Relaxed point defects in SnGe7Te8 (R3m)

Each is one defect in a periodic cell, named by the atoms that it adds and removes. Nearby atoms may have rearranged, and its site needn't be the most stable one. Unless it was free, the lattice is the bulk crystal's, which may come from another functional.

One interstitial Ge atom (Ge29Sn4Te32, charge +2), loosely relaxed in r2SCAN+rVV10:
65
Lattice="-8.4153 -4.8586 7.2788 0 9.7171 7.2788 -8.4153 4.8586 -7.2788" pbc="T T T"
Sn -8.424 4.866 -7.168
Te -10.544 3.481 -5.157
Te -6.286 3.485 -5.157
Te -8.417 7.199 -5.16
Ge -8.41 2.595 -3.556
Te -12.625 4.668 -1.65
Te -4.214 4.666 -1.652
Te -10.452 8.416 -1.735
Te -6.385 8.422 -1.737
Te -14.658 1.084 -1.589
Te -2.175 1.08 -1.609
Te -8.417 4.73 -1.637
Te -8.408 11.81 -1.181
Ge -8.411 7.486 -0.083
Sn -8.415 0.079 0.026
Ge -4.257 0.203 0.035
Ge -10.503 3.825 -0.003
Ge -6.323 3.82 -0.006
Ge -12.56 0.207 0.052
Te -14.777 5.862 1.86
Te -10.52 5.925 1.925
Te -6.317 5.916 1.924
Te -2.075 5.857 1.861
Te -12.643 2.293 1.984
Te -8.422 2.345 2.013
Te -4.192 2.288 1.981
Te -8.414 9.565 2.002
Te -12.647 9.605 2.122
Te -4.169 9.591 2.13
Ge -12.622 5.021 3.5
Ge -8.41 4.985 3.548
Ge -4.207 5.012 3.499
Ge -10.512 1.409 3.58
Ge -6.321 1.41 3.578
Ge -12.595 -2.33 3.672
Ge -8.413 -2.272 3.663
Ge -4.222 -2.326 3.67
Ge -14.717 1.42 3.678
Ge -2.111 1.417 3.675
Ge -10.459 8.702 3.679
Ge -6.349 8.699 3.675
Ge -14.39 8.724 3.975
Ge -2.404 8.684 3.968
Te -10.507 3.561 5.39
Te -6.345 3.563 5.392
Te -4.061 7.15 5.514
Te -12.784 7.154 5.513
Te -8.422 -0.181 5.562
Te -8.425 7.09 5.577
Te -10.592 10.809 5.583
Te -6.242 10.802 5.579
Ge -8.421 2.628 6.943
Ge -10.528 -1.069 7.207
Ge -6.311 -1.061 7.198
Sn -12.592 2.516 7.234
Sn -4.242 2.516 7.228
Ge -10.497 6.276 7.291
Ge -6.341 6.281 7.306
Ge -14.605 6.243 7.522
Ge -2.218 6.242 7.514
Te -8.419 4.887 8.653
Te -10.514 8.29 9.291
Te -6.316 8.297 9.299
Ge -8.364 2.919 10.591
Ge -8.42 -0.001 10.811

One interstitial Ge atom (Ge29Sn4Te32), loosely relaxed in r2SCAN+rVV10:
65
Lattice="-8.4153 -4.8586 7.2788 0 9.7171 7.2788 -8.4153 4.8586 -7.2788" pbc="T T T"
Te -8.396 7.23 -5.379
Te -8.463 4.757 -2.529
Te -12.671 4.682 -1.759
Te -6.369 8.265 -1.754
Te -10.529 1.202 -1.725
Te -6.268 1.177 -1.737
Te -10.434 8.272 -1.739
Te -4.24 4.681 -1.608
Te -8.393 11.889 -1.648
Ge -12.6 0.233 -0.073
Ge -4.235 0.215 -0.09
Ge -10.853 3.523 -0.102
Ge -8.417 7.491 -0.12
Sn -8.384 0.188 0.085
Ge -8.694 4.923 0.074
Sn -12.584 7.274 0.092
Sn -4.215 7.352 0.11
Ge -6.249 3.909 0.304
Te -10.557 13.102 1.825
Te -4.321 2.28 1.877
Te -12.506 2.377 1.939
Te -6.213 13.178 1.86
Te -10.511 -1.35 2.035
Te -8.432 9.383 1.981
Te -14.744 5.875 2.075
Te -2.081 5.867 2.056
Te -12.629 9.587 2.09
Te -4.189 9.629 2.124
Te -8.4 2.373 2.235
Te -6.226 5.899 2.266
Te -10.578 5.992 2.363
Ge -8.39 12.152 3.318
Ge -14.779 1.353 3.532
Ge -2.07 1.392 3.525
Ge -4.182 -2.336 3.565
Ge -8.409 -2.241 3.637
Ge -10.553 8.56 3.638
Ge -12.601 -2.262 3.663
Ge -10.531 1.429 3.73
Ge -6.256 1.384 3.68
Ge -6.25 8.705 3.726
Ge -12.708 5.019 3.809
Ge -8.399 4.995 3.841
Ge -4.117 4.993 3.757
Te -14.635 10.839 5.545
Te -2.181 10.834 5.534
Te -4.2 7.12 5.648
Te -8.446 -0.15 5.663
Te -10.453 3.525 5.679
Te -6.347 3.484 5.664
Te -12.6 7.185 5.728
Te -8.407 7.154 5.752
Ge -2.085 6.149 7.234
Sn -8.407 -4.766 7.256
Ge -10.554 -1.046 7.323
Ge -6.352 -1.042 7.276
Ge -8.4 2.585 7.312
Ge -14.694 6.221 7.28
Ge -6.289 6.226 7.308
Ge -10.494 6.272 7.37
Te -8.407 4.702 9.306
Te -6.306 8.326 9.278
Ge -6.312 3.815 10.932
Ge -8.415 0.077 10.951
Ge -10.499 3.826 10.954

One interstitial Ge atom (Ge29Sn4Te32, charge -2), loosely relaxed in r2SCAN+rVV10:
65
Lattice="-8.4153 -4.8586 7.2788 0 9.7171 7.2788 -8.4153 4.8586 -7.2788" pbc="T T T"
Te -8.423 7.231 -5.468
Te -8.43 4.75 -2.709
Te -10.422 8.206 -1.761
Te -6.417 8.207 -1.78
Te -6.313 1.248 -1.702
Te -10.527 1.26 -1.697
Te -4.264 4.688 -1.676
Te -8.416 11.864 -1.686
Te -12.565 4.692 -1.643
Ge -8.41 4.934 -0.2
Ge -12.579 0.239 -0.067
Ge -4.253 0.233 -0.076
Ge -8.41 7.409 -0.065
Sn -8.415 0.229 0.082
Sn -12.582 7.337 0.101
Sn -4.258 7.326 0.087
Ge -6.191 3.868 0.24
Ge -10.623 3.865 0.271
Te -10.584 13.079 1.806
Te -6.254 13.08 1.807
Te -12.532 2.3 1.931
Te -4.317 2.29 1.929
Te -14.742 5.874 2.074
Te -2.1 5.87 2.062
Te -8.417 9.481 2.07
Te -12.614 9.631 2.136
Te -4.222 9.616 2.12
Te -8.426 2.361 2.26
Te -10.587 5.945 2.282
Te -6.248 5.929 2.283
Ge -8.42 12.045 3.354
Ge -14.782 1.346 3.486
Ge -2.062 1.366 3.496
Ge -12.644 -2.281 3.605
Ge -4.175 -2.263 3.623
Ge -8.411 -2.223 3.649
Ge -10.584 1.397 3.744
Ge -6.249 1.403 3.74
Ge -10.506 8.706 3.722
Ge -6.319 8.699 3.718
Ge -12.699 4.979 3.762
Ge -8.414 4.983 3.789
Ge -4.128 4.971 3.76
Te -14.633 10.84 5.542
Te -2.205 10.836 5.535
Te -8.421 -0.157 5.685
Te -10.468 3.512 5.686
Te -6.377 3.52 5.684
Te -12.623 7.125 5.683
Te -4.215 7.118 5.679
Te -8.417 7.159 5.753
Sn -8.417 -4.788 7.248
Ge -14.729 6.11 7.227
Ge -2.099 6.107 7.224
Ge -10.554 -1.045 7.316
Ge -6.279 -1.04 7.332
Ge -8.416 2.584 7.322
Ge -10.523 6.244 7.33
Ge -6.304 6.248 7.334
Te -8.417 4.695 9.317
Te -10.518 8.344 9.296
Te -6.315 8.354 9.3
Ge -10.528 3.819 10.946
Ge -8.418 0.072 10.964
Ge -6.298 3.825 10.957

One interstitial Ge atom (Ge29Sn4Te32, charge -1, atomic moments summing to 0.6 μB), loosely relaxed in r2SCAN+rVV10:
65
Lattice="-8.4153 -4.8586 7.2788 0 9.7171 7.2788 -8.4153 4.8586 -7.2788" pbc="T T T"
Te -8.421 7.236 -5.433
Te -8.435 4.734 -2.626
Te -10.442 8.245 -1.756
Te -6.4 8.249 -1.764
Te -10.54 1.222 -1.715
Te -6.297 1.211 -1.721
Te -4.25 4.693 -1.664
Te -8.415 11.871 -1.673
Te -12.581 4.697 -1.644
Ge -12.583 0.231 -0.069
Ge -4.247 0.222 -0.08
Ge -8.412 4.976 -0.097
Ge -8.414 7.484 -0.11
Sn -8.415 0.203 0.074
Sn -12.599 7.341 0.107
Sn -4.242 7.334 0.096
Ge -6.161 3.873 0.241
Ge -10.658 3.876 0.27
Te -10.591 13.112 1.815
Te -6.245 13.121 1.819
Te -12.55 2.287 1.931
Te -4.301 2.28 1.921
Te -8.415 9.436 2.04
Te -14.751 5.868 2.066
Te -2.091 5.863 2.055
Te -12.624 9.63 2.133
Te -4.21 9.623 2.118
Te -8.423 2.343 2.232
Te -10.615 5.904 2.279
Te -6.218 5.889 2.278
Ge -8.42 12.094 3.308
Ge -14.794 1.344 3.503
Ge -2.054 1.367 3.507
Ge -12.637 -2.277 3.624
Ge -4.182 -2.263 3.638
Ge -8.412 -2.237 3.645
Ge -10.574 1.389 3.725
Ge -6.256 1.394 3.724
Ge -10.542 8.71 3.739
Ge -6.281 8.698 3.731
Ge -12.72 4.977 3.769
Ge -8.411 4.973 3.786
Ge -4.11 4.973 3.765
Te -14.632 10.837 5.537
Te -2.205 10.834 5.531
Te -8.42 -0.165 5.674
Te -10.462 3.502 5.664
Te -6.382 3.508 5.664
Te -12.618 7.126 5.676
Te -8.417 7.128 5.735
Te -4.219 7.116 5.672
Sn -8.418 -4.772 7.244
Ge -2.104 6.148 7.235
Ge -14.723 6.153 7.241
Ge -10.544 -1.05 7.309
Ge -6.286 -1.045 7.322
Ge -8.416 2.574 7.313
Ge -10.514 6.24 7.335
Ge -6.312 6.243 7.339
Te -8.417 4.693 9.308
Te -10.52 8.33 9.293
Te -6.313 8.338 9.296
Ge -8.416 0.071 10.947
Ge -10.519 3.818 10.945
Ge -6.308 3.823 10.954

One interstitial Ge atom (Ge29Sn4Te32, charge +1, atomic moments summing to 0.6 μB), relaxed in r2SCAN+rVV10:
65
Lattice="-8.4153 -4.8586 7.2788 0 9.7171 7.2788 -8.4153 4.8586 -7.2788" pbc="T T T"
Te -8.403 7.229 -5.357
Te -8.422 4.772 -2.484
Te -6.38 8.276 -1.754
Te -10.538 1.19 -1.705
Te -6.286 1.186 -1.73
Te -12.675 4.662 -1.73
Te -10.432 8.28 -1.747
Te -4.23 4.688 -1.61
Te -8.401 11.886 -1.643
Ge -12.611 0.202 -0.087
Ge -4.246 0.204 -0.113
Ge -10.869 3.483 -0.123
Ge -8.411 7.511 -0.125
Sn -8.385 0.184 0.098
Ge -8.66 4.886 0.15
Sn -12.587 7.288 0.079
Sn -4.213 7.361 0.107
Ge -6.148 3.868 0.253
Te -10.571 13.134 1.848
Te -4.336 2.295 1.882
Te -12.488 2.373 1.91
Te -6.237 13.17 1.874
Te -10.516 -1.36 2.044
Te -2.085 5.874 2.045
Te -8.419 9.386 1.959
Te -14.731 5.875 2.058
Te -12.635 9.587 2.091
Te -4.192 9.631 2.134
Te -8.42 2.379 2.26
Te -6.231 5.892 2.251
Te -10.552 5.994 2.363
Ge -8.409 12.162 3.313
Ge -14.764 1.379 3.522
Ge -2.063 1.391 3.53
Ge -4.202 -2.351 3.56
Ge -12.609 -2.284 3.646
Ge -8.411 -2.258 3.635
Ge -10.551 8.557 3.605
Ge -10.532 1.419 3.729
Ge -6.29 1.388 3.686
Ge -6.251 8.704 3.725
Ge -12.696 5.033 3.796
Ge -4.118 5.012 3.753
Ge -8.386 5.01 3.869
Te -14.643 10.835 5.547
Te -2.19 10.836 5.537
Te -8.438 -0.149 5.647
Te -10.449 3.524 5.674
Te -6.35 3.491 5.66
Te -4.21 7.128 5.657
Te -12.596 7.181 5.72
Te -8.407 7.159 5.766
Sn -8.414 -4.775 7.249
Ge -10.531 -1.035 7.291
Ge -6.359 -1.042 7.271
Ge -8.399 2.588 7.318
Ge -14.697 6.221 7.273
Ge -6.297 6.23 7.318
Ge -2.095 6.186 7.252
Ge -10.494 6.267 7.369
Te -8.407 4.701 9.308
Te -6.31 8.326 9.293
Ge -8.41 0.079 10.931
Ge -6.32 3.808 10.939
Ge -10.496 3.821 10.953
